Relaxed structures: P21/c MoO2(100) on C2/m Ca3V2O8(100)

3 cells of MoO2(100) on 2 of Ca3V2O8(100), with [001] along [010]; the film is strained by −2.7% and −3.6% in the plane and +2.7% along its normal. The learned potential PET-MAD placed the film on the substrate, for up to three pairs of terminations. DFT then relaxed up to 6 Å on each side of the interface, with the rest of the substrate held and the rest of the film rigid, and the same atoms of each slab alone.

The interface (30 Ca, 36 Mo, 152 O and 20 V atoms), relaxed in r2SCAN+rVV10:
238
Lattice="5.4834 0 0 0 14.0708 0 0 0 50.4" pbc="T T F"
O 2.097 4.153 7.034
O 2.097 11.188 7.034
O 2.01 1.525 7.781
Ca 0.077 4.885 7.756
O 2.01 8.56 7.781
Ca 0.077 11.92 7.756
V 2.572 3.038 8.205
V 2.572 10.073 8.205
O 4.307 3.152 8.582
O 4.307 10.187 8.582
O 4.167 6.466 8.824
O 4.167 13.502 8.824
O 1.269 6.131 9.248
O 1.269 13.166 9.248
Ca 0.233 1.307 9.287
Ca 0.233 8.342 9.287
O 1.573 3.381 9.602
O 1.573 10.416 9.602
V 2.831 6.451 9.897
V 2.831 13.487 9.897
O 2.695 0.863 10.769
O 2.695 7.898 10.769
Ca 0.07 4.714 10.936
Ca 0.07 11.75 10.936
O 3.135 5.219 11.054
O 3.135 12.254 11.054
O 5.306 2.42 11.361
O 5.306 9.456 11.361
Ca 2.814 2.927 11.7
Ca 2.814 9.962 11.7
O 0.067 6.73 11.871
O 0.067 13.765 11.871
V 0 1.21 12.572
V 0 8.246 12.572
O 1.403 4.289 13.242
O 4.081 4.289 13.242
O 1.403 11.324 13.242
O 4.081 11.324 13.242
Ca 2.742 6.346 13.393
Ca 2.742 13.381 13.393
O 1.403 1.368 13.544
O 4.081 1.368 13.544
O 1.403 8.403 13.544
O 4.081 8.403 13.544
V 0 4.446 14.214
V 0 11.482 14.214
O 0 5.962 14.958
O 0 12.998 14.958
Ca 2.742 2.64 15.056
Ca 2.742 9.676 15.056
O 0 3.215 15.409
O 0 10.251 15.409
O 2.742 0.326 15.637
O 2.742 7.361 15.637
Ca 0 0.901 15.991
Ca 0 7.936 15.991
O 2.742 4.614 16.088
O 2.742 11.65 16.088
V 2.742 6.13 16.832
V 2.742 13.166 16.832
O 1.339 2.173 17.502
O 4.144 2.173 17.502
O 1.339 9.209 17.502
O 4.144 9.209 17.502
Ca 0 4.231 17.653
Ca 0 11.266 17.653
O 1.339 6.288 17.804
O 4.144 6.288 17.804
O 1.339 13.324 17.804
O 4.144 13.324 17.804
V 2.742 2.331 18.474
V 2.742 9.366 18.474
O 2.742 3.847 19.218
O 2.742 10.882 19.218
Ca 0 0.525 19.316
Ca 0 7.56 19.316
O 2.742 1.1 19.669
O 2.742 8.135 19.669
O 0 5.246 19.897
O 0 12.281 19.897
O 0 2.499 20.348
Ca 2.742 5.821 20.25
O 0 9.535 20.348
Ca 2.742 12.856 20.25
V 0 4.015 21.092
V 0 11.05 21.092
O 1.403 0.058 21.762
O 4.081 0.058 21.762
O 1.403 7.093 21.762
O 4.081 7.093 21.762
Ca 2.742 2.115 21.913
Ca 2.742 9.151 21.913
O 1.403 4.173 22.064
O 4.081 4.173 22.064
O 1.403 11.208 22.064
O 4.081 11.208 22.064
V 5.481 0.261 22.749
V 5.476 7.297 22.718
O 5.437 8.883 23.233
O 5.482 1.814 23.365
Ca 2.776 5.599 23.408
Ca 2.732 12.685 23.468
O 5.367 6.087 23.977
O 5.434 13.171 24.027
O 2.777 3.037 24.123
O 2.774 7.916 24.205
Ca 5.379 10.884 24.325
O 3.058 10.654 24.481
Ca 0.435 3.568 24.756
O 2.557 0.339 24.905
V 2.519 9.227 25.295
V 3.02 1.908 25.39
O 0.882 9.43 25.687
O 2.519 5.464 25.774
Ca 4.395 6.914 25.871
O 4.574 2.064 26.144
O 1.883 2.403 26.527
Ca 0.72 0.153 26.592
O 5.388 4.863 26.629
O 3.524 8.844 26.6
O 1.387 12.055 26.622
V 1.364 5.713 27.055
O 0.79 7.27 27.162
Ca 5.367 9.667 27.725
O 3.979 11.623 27.651
Ca 3.815 3.658 27.825
V 2.383 11.999 28.035
O 2.098 13.88 28.318
O 2.14 5.213 28.491
O 1.752 10.425 28.715
O 0.045 3.513 29.534
O 2.884 7.888 29.721
O 0.08 8.423 29.678
O 0.051 13.067 29.75
O 2.87 3.052 29.777
O 2.796 12.338 29.957
Mo 1.762 4.474 30.427
Mo 1.812 9.228 30.378
Mo 1.75 13.87 30.403
Mo 4.508 7.071 30.497
Mo 4.529 2.302 30.597
Mo 4.544 11.738 30.559
O 3.407 0.782 30.907
O 0.582 5.945 30.947
O 0.66 1.284 31.046
O 3.333 5.551 30.962
O 3.426 10.189 31.023
O 0.633 10.675 31.091
O 1.264 3.646 32.123
O 1.298 8.321 32.078
O 4.009 3.182 32.182
O 3.999 7.879 32.15
O 4.018 12.571 32.207
O 1.262 13.058 32.151
Mo 2.854 4.665 32.677
Mo 0.143 6.883 32.678
Mo 2.861 9.33 32.697
Mo 0.152 11.579 32.749
Mo 2.872 14.026 32.683
Mo 0.164 2.185 32.752
O 4.551 0.762 33.515
O 1.843 1.393 33.512
O 4.534 5.463 33.489
O 1.802 6.081 33.492
O 4.535 10.16 33.523
O 1.82 10.759 33.526
O 2.875 3.736 34.535
O 0.144 7.834 34.52
O 2.882 8.41 34.541
O 2.873 13.11 34.541
O 0.139 3.14 34.556
O 0.144 12.523 34.569
Mo 1.809 2.312 35.358
Mo 4.554 4.558 35.358
Mo 1.809 7.002 35.358
Mo 4.554 9.248 35.358
Mo 1.809 11.693 35.358
Mo 4.554 13.938 35.358
O 0.6 0.939 35.948
O 3.331 1.234 35.944
O 0.6 5.629 35.948
O 3.331 5.924 35.944
O 0.6 10.319 35.948
O 3.331 10.614 35.944
O 1.373 3.282 37.03
O 4.11 3.577 37.025
O 1.373 7.973 37.03
O 4.11 8.267 37.025
O 1.373 12.663 37.03
O 4.11 12.957 37.025
Mo 2.896 2.21 37.617
Mo 0.152 4.652 37.619
Mo 2.896 6.9 37.617
Mo 0.152 9.342 37.619
Mo 2.896 11.59 37.617
Mo 0.152 14.032 37.619
O 1.795 0.836 38.478
O 4.538 1.337 38.481
O 1.795 5.526 38.478
O 4.538 6.027 38.481
O 1.795 10.216 38.478
O 4.538 10.717 38.481
O 2.942 3.197 39.427
O 0.199 3.663 39.426
O 2.942 7.887 39.427
O 0.199 8.354 39.426
O 2.942 12.577 39.427
O 0.199 13.044 39.426
Mo 4.556 2.338 40.278
Mo 1.814 4.52 40.276
Mo 4.556 7.028 40.278
Mo 1.814 9.21 40.276
Mo 4.556 11.718 40.278
Mo 1.814 13.9 40.276
O 3.293 0.997 40.888
O 0.551 1.171 40.885
O 3.293 5.687 40.888
O 0.551 5.862 40.885
O 3.293 10.377 40.888
O 0.551 10.552 40.885
O 4.223 3.378 41.981
O 1.48 3.484 41.977
O 4.223 8.068 41.981
O 1.48 8.174 41.977
O 4.223 12.758 41.981
O 1.48 12.864 41.977
Mo 2.904 0.062 42.508
Mo 0.162 2.102 42.508
Mo 2.904 4.753 42.508
Mo 0.162 6.792 42.508
Mo 2.904 9.443 42.508
Mo 0.162 11.482 42.508
O 1.673 1.146 43.349
O 1.673 5.837 43.349
O 1.673 10.527 43.349
O 4.412 1.029 43.351
O 4.412 5.72 43.351
O 4.412 10.41 43.351

The strained slab of P21/c MoO2(100) alone (36 Mo and 72 O atoms), relaxed in r2SCAN+rVV10:
108
Lattice="5.4834 0 0 0 14.0708 0 0 0 26.88" pbc="T T F"
O 2.936 3.24 6.635
O 0.194 3.648 6.634
O 2.935 7.931 6.635
O 0.194 8.339 6.634
O 2.936 12.621 6.634
O 0.194 13.029 6.634
Mo 4.564 2.421 7.444
Mo 1.822 4.468 7.445
Mo 4.564 7.112 7.444
Mo 1.823 9.158 7.445
Mo 4.564 11.802 7.444
Mo 1.822 13.848 7.445
O 3.343 0.936 7.939
O 0.602 1.263 7.938
O 3.343 5.627 7.939
O 0.602 5.953 7.938
O 3.343 10.317 7.939
O 0.601 10.643 7.938
O 4.09 3.273 9.077
O 1.348 3.616 9.078
O 4.09 7.963 9.077
O 1.348 8.306 9.078
O 4.09 12.653 9.078
O 1.348 12.996 9.078
Mo 2.907 0.001 9.658
Mo 0.165 2.197 9.656
Mo 2.907 4.691 9.657
Mo 0.165 6.888 9.656
Mo 2.907 9.382 9.658
Mo 0.165 11.578 9.656
O 4.556 0.813 10.47
O 1.813 1.386 10.47
O 4.556 5.503 10.471
O 1.813 6.076 10.469
O 4.556 10.194 10.471
O 1.813 10.767 10.469
O 0.168 3.16 11.484
O 2.91 3.727 11.484
O 0.167 7.849 11.485
O 2.911 8.417 11.484
O 0.167 12.54 11.484
O 2.911 13.107 11.484
Mo 1.829 2.321 12.31
Mo 4.574 4.567 12.31
Mo 1.829 7.012 12.31
Mo 4.574 9.258 12.31
Mo 1.829 11.702 12.31
Mo 4.574 13.948 12.31
O 0.619 0.948 12.9
O 3.35 1.243 12.897
O 0.619 5.638 12.9
O 3.35 5.933 12.897
O 0.619 10.329 12.9
O 3.35 10.623 12.897
O 1.392 3.292 13.982
O 4.129 3.586 13.977
O 1.392 7.982 13.982
O 4.129 8.276 13.977
O 1.392 12.672 13.982
O 4.129 12.966 13.977
Mo 2.915 2.219 14.569
Mo 0.171 4.661 14.572
Mo 2.915 6.909 14.569
Mo 0.171 9.351 14.572
Mo 2.915 11.599 14.569
Mo 0.171 14.042 14.572
O 1.814 0.845 15.43
O 4.557 1.346 15.433
O 1.814 5.535 15.43
O 4.557 6.036 15.433
O 1.814 10.226 15.43
O 4.557 10.726 15.433
O 2.961 3.206 16.38
O 0.219 3.672 16.378
O 2.961 7.896 16.38
O 0.219 8.363 16.378
O 2.961 12.587 16.38
O 0.219 13.053 16.378
Mo 4.575 2.347 17.23
Mo 1.833 4.529 17.228
Mo 4.575 7.037 17.23
Mo 1.833 9.22 17.228
Mo 4.575 11.727 17.23
Mo 1.833 13.91 17.228
O 3.312 1.006 17.84
O 0.571 1.181 17.838
O 3.312 5.696 17.84
O 0.571 5.871 17.838
O 3.312 10.386 17.84
O 0.571 10.561 17.838
O 4.242 3.387 18.934
O 1.5 3.493 18.929
O 4.242 8.077 18.934
O 1.5 8.183 18.929
O 4.242 12.767 18.934
O 1.5 12.874 18.929
Mo 2.923 0.072 19.46
Mo 0.182 2.111 19.46
Mo 2.923 4.762 19.46
Mo 0.182 6.802 19.46
Mo 2.923 9.452 19.46
Mo 0.182 11.492 19.46
O 4.432 1.039 20.303
O 1.692 1.156 20.301
O 4.432 5.729 20.303
O 1.692 5.846 20.301
O 4.432 10.419 20.303
O 1.692 10.536 20.301
